Mn2Co4AlGe (R-3m)

The starting structure is a guess, made by putting other elements into another crystal's structure, and relaxing or resizing it with learned potentials.

Structure relaxed by r2SCAN in our DFT code. Relaxed separately: the hybrid HSE06 (our DFT code), PBEsol (our DFT code) and the machine-learned potential PET-OMat-S.

Computing times, on virtual CPUs of a shared AMD EPYC server
Method | k-points | One run
r2SCAN (our DFT code) | 11×11×11 | 2 min on 2 CPUs
PBEsol (our DFT code) | 11×11×11 | 2.6 min on 1 CPU
r2SCAN (our DFT code, second run) | 11×11×11 | 2 min on 1 CPU
HSE06 (our DFT code) | 9×9×9 | 78 s on 16 CPUs
RPA@PBEsol (VASP) | n/a | not given
PET-OMat-S | n/a | under 1 s on 1 CPU
PBEsol+DMFT (w2dynamics) | 10×10×10 | not given
One run is the wall time to compute the 8-atom cell from scratch, at fixed geometry with those k-points, plus any analysis of its bands, orbitals and charges, which differs between methods. The RPA's time for a cell covers about twenty starts of its program, on the primitive cell and several k-meshes, which count as one run. DMFT's k-points and times are for primitive cells, which can have fewer atoms, and one run covers its bands and all the iterations of its loop.

r2SCAN tends to overstate a metal's moments. The formation energy's elemental references include antiferromagnetic fcc Mn. HSE06 tends to make a metal's bands too wide and its moments too large, so a GGA is often nearer to measurement. The density of states is a broadened average over interpolated bands, and can be 20% or more from the value at the Fermi level itself. Bulk Mn2Co4AlGe was computed with parallel spins. At its relaxed geometry under PBEsol, one antiparallel start ends about 60 meV per magnetic atom higher, and no other order was tried.

data_Mn2Co4AlGe
_symmetry_space_group_name_H-M 'R-3m'
_symmetry_Int_Tables_number 166
_cell_length_a 4.011
_cell_length_b 4.011
_cell_length_c 19.652
_cell_angle_alpha 90
_cell_angle_beta 90
_cell_angle_gamma 120
loop_
_atom_site_label
_atom_site_fract_x
_atom_site_fract_y
_atom_site_fract_z
Al1 0 0 0
Mn1 0 0 0.2516
Co1 0 0 0.1258
Co2 0 0 0.376
Ge1 0 0 0.5

Property | r2SCAN | HSE06 | PBEsol | PET-OMat-S
Formation energy (eV/atom) | −0.350 | n/a | −0.320 | −0.334
Spin moment per atom (μB) | 1.14 | 1.78 | 1.13 | n/a
Volume per atom (Å³) | 11.41 | n/a | 11.20 | 11.65
Bulk modulus (GPa) | 204 | n/a | 221 | 215
Density of states at E_F (states/eV per atom) | 0.42 | 0.47 | 0.39 | n/a
Shear modulus (GPa) | 116 | n/a | 109 | 104

It has no band gap in r2SCAN, and the states at the Fermi level are mainly Co d and Mn d. It has none in HSE06 either. Dynamical mean-field theory (PBEsol+DMFT in w2dynamics; U = 7.3 eV and J = 0.88 eV on Co d; U = 6 eV and J = 0.76 eV on Mn d) describes the paramagnet at 600 K. Such results depend on U and J. The paramagnet is a bad metal, in which d electrons of Mn scatter too strongly to form quasiparticles, so it has no mass enhancement. It has unscreened d moments of up to 3.3 μB.

At 0 K, PBEsol finds no imaginary vibration at the zone centre. The RPA's numerical error is about 5 meV per atom in a crystal with a clear gap and 15 in one without (40 in a magnetic metal), or at times three times that, so it doesn't resolve smaller differences. Its formation energies count from magnetic elements whose own energies can be 0.1 to 0.2 eV per atom off. In RPA@PBEsol (VASP), at the r2SCAN geometry and so with some strain energy, this crystal's formation energy from the elements is −0.270 eV/atom.